Relaxed structures from a DFT study of S at the Σ3 (112)[1-10] symmetric tilt grain boundary in fcc Cu

They can include metastable forms and reference structures, such as a clean host or a free molecule. Learned potentials proposed many of the starting structures, and made any amorphous part.

A periodic cell (231 Cu and 1 S atoms), relaxed in r2SCAN with the first 20 atoms held:
232
Lattice="5.0567 6.1932 0 -5.0567 6.1932 0 0 0 42.5377" pbc="T T T"
Cu 0 0.061 0.922
Cu -1.264 4.151 0.874
Cu 1.264 4.15 0.874
Cu -2.528 6.254 0.922
Cu 0 6.254 0.922
Cu 2.528 6.254 0.922
Cu -1.264 10.344 0.874
Cu 1.264 10.344 0.874
Cu -2.529 3.63 40.982
Cu 0 3.63 40.982
Cu 2.529 3.63 40.982
Cu 0 9.823 40.982
Cu -3.793 5.758 41.424
Cu -1.264 5.758 41.424
Cu 1.264 5.758 41.424
Cu 3.793 5.758 41.424
Cu -1.264 1.926 42.401
Cu 1.264 1.926 42.401
Cu -1.264 8.119 42.401
Cu 1.264 8.119 42.401
Cu 0.001 2.324 2.022
Cu -2.527 8.517 2.022
Cu 0.001 8.517 2.022
Cu 2.53 8.517 2.022
Cu -3.791 6.567 2.951
Cu -1.263 6.567 2.952
Cu 1.265 6.567 2.952
Cu 3.794 6.567 2.952
Cu -2.526 4.482 3.241
Cu 0.003 4.481 3.24
Cu 2.531 4.482 3.24
Cu 0.003 10.675 3.24
Cu -1.262 2.512 4.205
Cu 1.266 2.512 4.205
Cu -1.262 8.705 4.205
Cu 1.266 8.704 4.205
Cu 0.001 0.454 5.022
Cu -2.528 6.647 5.021
Cu 0 6.647 5.022
Cu 2.529 6.647 5.021
Cu -1.264 4.583 5.554
Cu 1.264 4.583 5.553
Cu -1.264 10.776 5.553
Cu 1.264 10.776 5.553
Cu 0 2.543 6.388
Cu -2.529 8.736 6.389
Cu -0.001 8.736 6.388
Cu 2.528 8.736 6.388
Cu -3.794 6.662 7.147
Cu -1.266 6.662 7.147
Cu 1.263 6.662 7.147
Cu 3.791 6.662 7.147
Cu -2.532 4.6 7.792
Cu -0.003 4.6 7.793
Cu 2.525 4.6 7.794
Cu -0.004 10.793 7.793
Cu -1.268 2.543 8.57
Cu 1.261 2.543 8.571
Cu -1.267 8.736 8.572
Cu 1.261 8.736 8.57
Cu -0.005 0.473 9.306
Cu -2.533 6.666 9.308
Cu -0.004 6.665 9.306
Cu 2.524 6.666 9.308
Cu -1.27 4.604 9.999
Cu 1.259 4.603 10.002
Cu -1.27 10.797 10.001
Cu 1.258 10.797 9.998
Cu -0.007 2.54 10.754
Cu -2.534 8.733 10.755
Cu -0.005 8.734 10.755
Cu 2.522 8.735 10.754
Cu -3.8 6.668 11.481
Cu -1.27 6.668 11.481
Cu 1.256 6.668 11.483
Cu 3.786 6.669 11.483
Cu -2.537 4.602 12.19
Cu -0.009 4.602 12.191
Cu 2.52 4.602 12.193
Cu -0.007 10.796 12.191
Cu -1.274 2.54 12.947
Cu 1.255 2.54 12.944
Cu -1.271 8.733 12.944
Cu 1.257 8.733 12.947
Cu -0.008 0.474 13.662
Cu -2.537 6.668 13.657
Cu -0.01 6.667 13.663
Cu 2.519 6.668 13.661
Cu -1.276 4.603 14.376
Cu 1.253 4.605 14.376
Cu -1.273 10.799 14.376
Cu 1.255 10.797 14.376
Cu -0.014 2.54 15.137
Cu -2.539 8.735 15.135
Cu -0.007 8.733 15.138
Cu 2.518 8.73 15.149
Cu -3.805 6.671 15.835
Cu -1.275 6.671 15.835
Cu 1.255 6.674 15.84
Cu 3.779 6.674 15.84
Cu -2.541 4.587 16.548
Cu -0.015 4.599 16.553
Cu 2.517 4.605 16.551
Cu -0.01 10.792 16.553
Cu 1.238 2.519 17.323
Cu -1.264 8.713 17.324
Cu -1.279 2.538 17.37
Cu 1.253 8.73 17.37
Cu -0.017 0.467 18.012
Cu -2.542 6.624 17.977
Cu -0.009 6.661 18.012
Cu 2.516 6.665 18.01
Cu -1.285 4.596 18.739
Cu 1.22 4.598 18.724
Cu -1.243 10.791 18.725
Cu 1.262 10.788 18.739
Cu -0.07 2.536 19.642
Cu 0.044 8.729 19.641
S -2.545 8.97 19.649
Cu 2.516 8.731 19.677
Cu -3.801 6.65 20.148
Cu 1.251 6.613 20.14
Cu 3.778 6.613 20.14
Cu -1.284 6.653 20.148
Cu -1.285 4.178 21.126
Cu 1.253 10.37 21.127
Cu 1.225 4.093 21.186
Cu -1.257 10.283 21.187
Cu -2.544 6.033 22.13
Cu -0.006 6.034 22.115
Cu 2.513 6.034 22.129
Cu -0.025 12.226 22.115
Cu -1.273 1.97 22.233
Cu 1.241 8.162 22.235
Cu 1.235 1.897 22.491
Cu -1.267 8.089 22.494
Cu -2.544 3.864 23.326
Cu -0.032 3.871 23.341
Cu 0 10.064 23.343
Cu 2.512 3.867 23.366
Cu -3.808 5.909 24.189
Cu -1.279 5.909 24.189
Cu 1.245 5.897 24.187
Cu 3.781 5.897 24.188
Cu 2.513 7.966 24.628
Cu -0.036 1.778 24.696
Cu -2.543 7.971 24.73
Cu 0.006 7.97 24.698
Cu -1.287 3.8 25.525
Cu 1.24 3.799 25.54
Cu -1.27 9.993 25.54
Cu 1.257 9.993 25.526
Cu -2.542 5.866 26.305
Cu -0.017 5.866 26.301
Cu 2.514 5.862 26.29
Cu -0.011 12.06 26.301
Cu -1.285 1.731 26.923
Cu 1.246 1.73 26.941
Cu -1.272 7.924 26.941
Cu 1.26 7.924 26.924
Cu -2.541 3.78 27.713
Cu -0.018 3.78 27.716
Cu 2.515 3.777 27.715
Cu -0.008 9.973 27.716
Cu 1.253 5.843 28.448
Cu 3.78 5.843 28.448
Cu -3.804 5.843 28.458
Cu -1.276 5.842 28.458
Cu -0.014 1.708 29.14
Cu -2.539 7.9 29.144
Cu -0.007 7.901 29.14
Cu 2.518 7.902 29.141
Cu -1.276 3.762 29.897
Cu 1.254 3.762 29.894
Cu -1.274 9.955 29.894
Cu 1.256 9.956 29.897
Cu -2.537 5.822 30.628
Cu -0.008 5.822 30.623
Cu 2.519 5.823 30.621
Cu -0.01 12.016 30.623
Cu -1.273 1.687 31.334
Cu 1.255 1.687 31.334
Cu -1.271 7.88 31.333
Cu 1.256 7.88 31.334
Cu -2.536 3.743 32.08
Cu -0.008 3.744 32.077
Cu 2.521 3.744 32.077
Cu -0.008 9.937 32.077
Cu -3.8 5.801 32.803
Cu -1.27 5.802 32.803
Cu 1.258 5.802 32.802
Cu 3.785 5.802 32.802
Cu -0.006 1.668 33.516
Cu -2.534 7.862 33.516
Cu -0.006 7.862 33.517
Cu 2.522 7.861 33.516
Cu -1.27 3.724 34.267
Cu 1.258 3.725 34.266
Cu -1.269 9.918 34.266
Cu 1.259 9.918 34.268
Cu -2.533 5.782 34.981
Cu -0.004 5.783 34.981
Cu 2.524 5.782 34.98
Cu -0.005 11.976 34.981
Cu -1.268 1.65 35.693
Cu 1.261 1.65 35.694
Cu -1.268 7.844 35.694
Cu 1.261 7.844 35.693
Cu -2.531 3.707 36.468
Cu -0.003 3.707 36.467
Cu 2.525 3.707 36.466
Cu -0.003 9.9 36.467
Cu -3.795 5.76 37.154
Cu -1.266 5.761 37.154
Cu 1.262 5.76 37.153
Cu 3.79 5.76 37.154
Cu -0.001 1.633 37.861
Cu -2.529 7.826 37.861
Cu -0.001 7.827 37.861
Cu 2.527 7.826 37.861
Cu -1.265 3.686 38.689
Cu 1.264 3.686 38.688
Cu -1.265 9.879 38.688
Cu 1.263 9.879 38.689
Cu -2.529 5.734 39.309
Cu 0 5.734 39.31
Cu 2.528 5.734 39.31
Cu 0 11.928 39.309
Cu -1.263 1.613 40.016
Cu 1.265 1.613 40.016
Cu -1.263 7.806 40.016
Cu 1.266 7.807 40.016

A periodic cell (232 Cu and 1 S atoms), relaxed in r2SCAN with the first 20 atoms held:
233
Lattice="5.0567 6.1932 0 -5.0567 6.1932 0 0 0 42.5377" pbc="T T T"
Cu 0 0.061 0.922
Cu -1.264 4.151 0.874
Cu 1.264 4.15 0.874
Cu -2.528 6.254 0.922
Cu 0 6.254 0.922
Cu 2.528 6.254 0.922
Cu -1.264 10.344 0.874
Cu 1.264 10.344 0.874
Cu -2.529 3.63 40.982
Cu 0 3.63 40.982
Cu 2.529 3.63 40.982
Cu 0 9.823 40.982
Cu -3.793 5.758 41.424
Cu -1.264 5.758 41.424
Cu 1.264 5.758 41.424
Cu 3.793 5.758 41.424
Cu -1.264 1.926 42.401
Cu 1.264 1.926 42.401
Cu -1.264 8.119 42.401
Cu 1.264 8.119 42.401
Cu 0.001 2.326 2.011
Cu -2.528 8.52 2.011
Cu 0.001 8.52 2.011
Cu 2.53 8.52 2.011
Cu -3.792 6.579 2.944
Cu -1.263 6.579 2.943
Cu 1.265 6.579 2.943
Cu 3.794 6.579 2.944
Cu -2.526 4.495 3.212
Cu 0.002 4.495 3.21
Cu 2.531 4.496 3.212
Cu 0.002 10.689 3.21
Cu -1.262 2.534 4.181
Cu 1.265 2.534 4.181
Cu -1.263 8.728 4.181
Cu 1.266 8.728 4.18
Cu 0 0.486 5.003
Cu -2.528 6.679 5.001
Cu 0.001 6.68 5
Cu 2.529 6.679 5.001
Cu -1.264 4.615 5.512
Cu 1.264 4.615 5.513
Cu -1.264 10.809 5.514
Cu 1.263 10.809 5.513
Cu -0.001 2.581 6.353
Cu -2.529 8.774 6.352
Cu 0 8.774 6.352
Cu 2.528 8.774 6.352
Cu -3.794 6.702 7.112
Cu -1.265 6.702 7.112
Cu 1.262 6.703 7.112
Cu 3.79 6.702 7.112
Cu -2.531 4.642 7.744
Cu -0.004 4.642 7.746
Cu 2.524 4.642 7.744
Cu -0.003 10.835 7.748
Cu -1.267 2.588 8.524
Cu 1.26 2.588 8.524
Cu -1.268 8.781 8.521
Cu 1.262 8.781 8.521
Cu -0.005 0.519 9.258
Cu -2.532 6.712 9.258
Cu -0.005 6.712 9.258
Cu 2.522 6.712 9.258
Cu -3.796 4.652 9.945
Cu -1.27 4.651 9.946
Cu 1.258 4.652 9.946
Cu 3.784 4.652 9.945
Cu -0.006 2.592 10.697
Cu -2.534 8.785 10.693
Cu -0.006 8.785 10.688
Cu 2.522 8.785 10.693
Cu -3.798 6.72 11.419
Cu -1.269 6.719 11.423
Cu 1.254 6.719 11.422
Cu 3.783 6.72 11.419
Cu -2.534 4.657 12.134
Cu -0.008 4.659 12.136
Cu 2.517 4.657 12.133
Cu -0.008 10.852 12.12
Cu -1.277 2.597 12.867
Cu 1.26 2.597 12.867
Cu -1.268 8.788 12.862
Cu 1.25 8.788 12.862
Cu -0.01 0.532 13.58
Cu -2.532 6.722 13.589
Cu -0.009 6.724 13.602
Cu 2.513 6.722 13.588
Cu -3.808 4.663 14.3
Cu -1.274 4.662 14.325
Cu 1.254 4.662 14.325
Cu 3.787 4.663 14.3
Cu -0.011 2.601 15.028
Cu -2.52 8.793 15.033
Cu 2.498 8.793 15.032
Cu -0.011 8.791 15.051
Cu -3.802 6.73 15.744
Cu 3.778 6.73 15.743
Cu -1.275 6.732 15.782
Cu 1.252 6.732 15.781
Cu -2.56 4.675 16.482
Cu -0.012 4.668 16.514
Cu 2.535 4.676 16.483
Cu -0.013 10.854 16.483
Cu -1.321 2.609 17.158
Cu 1.295 2.609 17.159
Cu -1.258 8.796 17.25
Cu 1.231 8.795 17.248
Cu -0.015 0.513 17.899
Cu -2.551 6.741 17.941
Cu 2.523 6.742 17.941
Cu -0.014 6.736 17.965
Cu -1.318 4.691 18.668
Cu 1.29 4.691 18.67
Cu -1.263 10.826 18.692
Cu 1.233 10.826 18.69
Cu -0.014 2.675 19.135
Cu -2.502 8.786 19.44
Cu 2.473 8.787 19.438
Cu -0.014 8.757 19.549
Cu -3.785 6.632 20.072
Cu 3.755 6.633 20.072
Cu -1.279 6.684 20.127
Cu 1.251 6.685 20.128
Cu -1.332 4.08 21.101
Cu 1.304 4.078 21.104
Cu -1.266 10.27 21.111
Cu 1.237 10.271 21.109
S -0.017 2.117 21.204
Cu -2.529 5.963 22.081
Cu -0.015 5.975 22.079
Cu 2.499 5.963 22.081
Cu -0.015 12.163 22.117
Cu -1.248 8.102 22.395
Cu 1.218 8.102 22.393
Cu -1.432 1.817 22.838
Cu 1.401 1.818 22.837
Cu -2.583 3.892 23.395
Cu -0.015 3.895 23.419
Cu 2.554 3.893 23.397
Cu -0.015 10.078 23.368
Cu -3.805 5.936 24.237
Cu 3.776 5.936 24.237
Cu -1.282 5.958 24.177
Cu 1.253 5.958 24.178
Cu -0.013 8.022 24.758
Cu -0.013 1.81 24.916
Cu -2.488 8.007 24.891
Cu 2.461 8.008 24.891
Cu -1.29 3.861 25.579
Cu 1.265 3.861 25.58
Cu -1.26 10.055 25.606
Cu 1.235 10.055 25.605
Cu -0.012 5.929 26.315
Cu -2.532 5.914 26.355
Cu 2.508 5.914 26.355
Cu -0.012 12.112 26.378
Cu -1.259 7.976 27.039
Cu 1.237 7.976 27.039
Cu -1.287 1.783 27.056
Cu 1.265 1.783 27.056
Cu -2.541 3.832 27.773
Cu -0.01 3.84 27.756
Cu 2.519 3.833 27.773
Cu -0.011 10.029 27.792
Cu -3.797 5.891 28.519
Cu -1.267 5.89 28.504
Cu 1.247 5.891 28.504
Cu 3.777 5.892 28.519
Cu -0.009 1.757 29.218
Cu -2.531 7.947 29.224
Cu -0.009 7.947 29.225
Cu 2.513 7.946 29.224
Cu -1.271 3.808 29.945
Cu 1.254 3.808 29.945
Cu -1.276 10.002 29.955
Cu 1.259 10.001 29.954
Cu -2.532 5.862 30.678
Cu -0.008 5.861 30.677
Cu 2.516 5.863 30.678
Cu -0.008 12.056 30.68
Cu -1.271 1.725 31.39
Cu 1.257 1.725 31.391
Cu -1.27 7.919 31.397
Cu 1.256 7.919 31.397
Cu -2.533 3.779 32.126
Cu -0.007 3.779 32.123
Cu 2.52 3.78 32.126
Cu -0.007 9.973 32.126
Cu -3.797 5.834 32.847
Cu -1.269 5.833 32.848
Cu 1.258 5.832 32.847
Cu 3.785 5.834 32.847
Cu -0.005 1.697 33.56
Cu -2.534 7.891 33.56
Cu -0.005 7.89 33.563
Cu 2.523 7.89 33.56
Cu -1.268 3.751 34.304
Cu 1.259 3.751 34.305
Cu -1.268 9.944 34.305
Cu 1.26 9.944 34.305
Cu -2.531 5.806 35.014
Cu -0.004 5.805 35.015
Cu 2.524 5.805 35.015
Cu -0.003 11.999 35.013
Cu -1.267 1.671 35.724
Cu 1.261 1.671 35.724
Cu -1.268 7.864 35.725
Cu 1.262 7.864 35.725
Cu -2.531 3.724 36.494
Cu -0.002 3.724 36.495
Cu 2.526 3.724 36.495
Cu -0.002 9.917 36.495
Cu -3.794 5.775 37.174
Cu -1.266 5.775 37.176
Cu 1.262 5.774 37.176
Cu 3.791 5.774 37.174
Cu -0.001 1.644 37.88
Cu -2.53 7.838 37.88
Cu -0.001 7.837 37.88
Cu 2.528 7.837 37.88
Cu -1.265 3.693 38.705
Cu 1.264 3.693 38.706
Cu -1.265 9.886 38.706
Cu 1.264 9.886 38.705
Cu -2.529 5.74 39.319
Cu 0 5.739 39.32
Cu 2.529 5.74 39.319
Cu 0 11.933 39.319
Cu -1.263 1.615 40.024
Cu 1.265 1.615 40.025
Cu -1.263 7.808 40.024
Cu 1.265 7.808 40.024

A slab (232 Cu and 1 S atoms), relaxed in r2SCAN with the first 20 atoms held:
233
Lattice="5.0567 6.1932 0 -5.0567 6.1932 0 0 0 54.39" pbc="T T F"
Cu -2.526 3.67 26.237
Cu 0.003 3.67 26.237
Cu 2.531 3.67 26.237
Cu 0.003 9.863 26.237
Cu -3.79 5.796 26.675
Cu -1.262 5.796 26.675
Cu 1.267 5.796 26.675
Cu 3.795 5.796 26.675
Cu -1.262 1.969 27.656
Cu 1.267 1.969 27.656
Cu -1.262 8.162 27.656
Cu 1.267 8.162 27.656
Cu 0.003 0.103 28.703
Cu -1.262 4.193 28.675
Cu 1.267 4.193 28.675
Cu -2.526 6.297 28.703
Cu 0.003 6.297 28.703
Cu 2.531 6.297 28.703
Cu -1.262 10.386 28.675
Cu 1.267 10.386 28.675
S -2.543 8.103 5.849
Cu 1.226 3.72 6.393
Cu -1.254 9.913 6.393
Cu -1.291 3.77 6.476
Cu 1.263 9.964 6.476
Cu -2.542 5.835 7.006
Cu 0.034 5.741 7.107
Cu 2.515 5.773 7.095
Cu -0.062 11.934 7.107
Cu -1.301 1.644 7.772
Cu 1.193 1.626 7.768
Cu -1.221 7.819 7.767
Cu 1.273 7.838 7.772
Cu -2.542 3.734 8.547
Cu -0.011 3.707 8.554
Cu 2.515 3.724 8.576
Cu -0.016 9.901 8.554
Cu -3.795 5.802 9.262
Cu -1.287 5.802 9.262
Cu 1.25 5.801 9.267
Cu 3.78 5.802 9.267
Cu -0.005 1.662 9.97
Cu -2.541 7.861 9.988
Cu -0.019 7.855 9.969
Cu 2.516 7.872 9.996
Cu -1.276 3.737 10.726
Cu 1.247 3.729 10.727
Cu -1.27 9.923 10.727
Cu 1.253 9.93 10.727
Cu 2.518 5.801 11.445
Cu -2.539 5.797 11.463
Cu -0.009 5.798 11.453
Cu -0.011 11.991 11.453
Cu -1.268 1.668 12.176
Cu 1.253 1.667 12.182
Cu -1.273 7.859 12.182
Cu 1.249 7.861 12.175
Cu -2.538 3.729 12.916
Cu -0.008 3.73 12.915
Cu 2.519 3.733 12.911
Cu -0.011 9.923 12.914
Cu -3.805 5.794 13.644
Cu -1.269 5.794 13.645
Cu 1.258 5.796 13.644
Cu 3.782 5.796 13.644
Cu -0.008 1.664 14.375
Cu -2.536 7.859 14.371
Cu -0.007 7.858 14.375
Cu 2.521 7.856 14.366
Cu -1.27 3.726 15.102
Cu 1.257 3.728 15.104
Cu -1.272 9.921 15.104
Cu 1.257 9.92 15.102
Cu -2.534 5.789 15.829
Cu -0.005 5.79 15.833
Cu 2.522 5.788 15.837
Cu -0.007 11.984 15.834
Cu -1.271 1.661 16.559
Cu 1.26 1.66 16.56
Cu -1.27 7.853 16.561
Cu 1.26 7.853 16.559
Cu -2.534 3.723 17.296
Cu -0.005 3.723 17.297
Cu 2.524 3.721 17.298
Cu -0.005 9.916 17.297
Cu -3.796 5.785 18.022
Cu -1.269 5.785 18.022
Cu 1.26 5.784 18.024
Cu 3.789 5.785 18.024
Cu -0.003 1.657 18.745
Cu -2.531 7.849 18.749
Cu 2.525 7.85 18.746
Cu -0.002 7.85 18.745
Cu -1.267 3.719 19.495
Cu 1.262 3.72 19.494
Cu -1.266 9.913 19.495
Cu 1.262 9.913 19.495
Cu -2.53 5.781 20.21
Cu -0.002 5.781 20.21
Cu 2.527 5.781 20.211
Cu -0.001 11.974 20.21
Cu -1.266 1.654 20.93
Cu 1.262 1.654 20.929
Cu -1.264 7.847 20.929
Cu 1.263 7.847 20.929
Cu -2.529 3.715 21.703
Cu -0.001 3.716 21.702
Cu 2.528 3.715 21.702
Cu -0.001 9.908 21.702
Cu -3.792 5.773 22.391
Cu -1.264 5.773 22.391
Cu 1.264 5.773 22.391
Cu 3.793 5.773 22.391
Cu 0.001 1.651 23.105
Cu -2.527 7.844 23.103
Cu 0.001 7.844 23.105
Cu 2.53 7.844 23.105
Cu -1.262 3.71 23.931
Cu 1.266 3.711 23.931
Cu -1.263 9.904 23.931
Cu 1.266 9.904 23.931
Cu -2.526 5.762 24.555
Cu 0.002 5.763 24.555
Cu 2.531 5.762 24.555
Cu 0.002 11.956 24.556
Cu -1.261 1.648 25.266
Cu 1.268 1.648 25.266
Cu -1.261 7.841 25.266
Cu 1.268 7.841 25.266
Cu 0.004 2.363 29.819
Cu -2.525 8.556 29.82
Cu 0.004 8.556 29.82
Cu 2.532 8.556 29.82
Cu -3.789 6.605 30.742
Cu -1.26 6.604 30.742
Cu 1.268 6.604 30.742
Cu 3.797 6.605 30.742
Cu -2.523 4.52 31.042
Cu 0.005 4.521 31.043
Cu 2.534 4.521 31.042
Cu 0.005 10.714 31.043
Cu -1.259 2.551 32.007
Cu 1.269 2.551 32.007
Cu -1.259 8.744 32.007
Cu 1.269 8.744 32.007
Cu 0.004 0.494 32.82
Cu -2.525 6.687 32.82
Cu 0.004 6.688 32.82
Cu 2.532 6.688 32.82
Cu -1.261 4.624 33.36
Cu 1.267 4.624 33.36
Cu -1.262 10.817 33.36
Cu 1.267 10.817 33.36
Cu 0.003 2.587 34.195
Cu -2.526 8.78 34.195
Cu 0.003 8.78 34.195
Cu 2.531 8.78 34.195
Cu -3.791 6.708 34.951
Cu -1.262 6.708 34.951
Cu 1.266 6.708 34.951
Cu 3.794 6.708 34.951
Cu -2.528 4.648 35.605
Cu 0.001 4.648 35.604
Cu 2.529 4.648 35.605
Cu 0 10.841 35.604
Cu -1.264 2.592 36.381
Cu 1.264 2.592 36.381
Cu -1.264 8.786 36.381
Cu 1.264 8.786 36.381
Cu -0.001 0.524 37.118
Cu -2.53 6.718 37.118
Cu -0.001 6.718 37.118
Cu 2.527 6.718 37.118
Cu -3.795 4.657 37.817
Cu -1.267 4.657 37.817
Cu 1.262 4.657 37.817
Cu 3.79 4.657 37.817
Cu -0.002 2.596 38.567
Cu -2.53 8.789 38.567
Cu -0.002 8.789 38.567
Cu 2.526 8.789 38.567
Cu -3.796 6.724 39.3
Cu -1.267 6.724 39.3
Cu 1.261 6.724 39.3
Cu 3.789 6.724 39.3
Cu -2.533 4.662 40.017
Cu -0.004 4.662 40.017
Cu 2.524 4.662 40.017
Cu -0.004 10.855 40.017
Cu -1.269 2.601 40.753
Cu 1.259 2.601 40.753
Cu -1.269 8.794 40.753
Cu 1.259 8.794 40.753
Cu -0.006 0.535 41.485
Cu -2.534 6.728 41.485
Cu -0.006 6.728 41.485
Cu 2.522 6.728 41.485
Cu -3.799 4.666 42.214
Cu -1.271 4.666 42.214
Cu 1.258 4.666 42.214
Cu 3.786 4.666 42.214
Cu -0.007 2.604 42.942
Cu -2.535 8.797 42.942
Cu -0.006 8.797 42.942
Cu 2.522 8.797 42.942
Cu -3.8 6.732 43.672
Cu -1.272 6.732 43.672
Cu 1.256 6.732 43.672
Cu 3.785 6.732 43.672
Cu -2.537 4.663 44.41
Cu -0.009 4.663 44.41
Cu 2.519 4.663 44.41
Cu -0.009 10.857 44.41
Cu -1.274 2.607 45.128
Cu 1.254 2.607 45.128
Cu -1.274 8.8 45.128
Cu 1.254 8.8 45.128
Cu -0.01 0.507 45.842
Cu -2.538 6.7 45.842
Cu -0.01 6.7 45.842
Cu 2.518 6.7 45.842
Cu -1.274 4.649 46.641
Cu 1.254 4.649 46.641
Cu 3.782 4.649 46.641
Cu 1.254 10.842 46.641
Cu -0.009 2.606 47.295
Cu -2.538 8.799 47.295
Cu -0.009 8.799 47.295
Cu 2.519 8.799 47.295
Cu -3.802 6.773 47.925
Cu -1.274 6.773 47.925
Cu 1.255 6.773 47.925
Cu 3.783 6.773 47.925
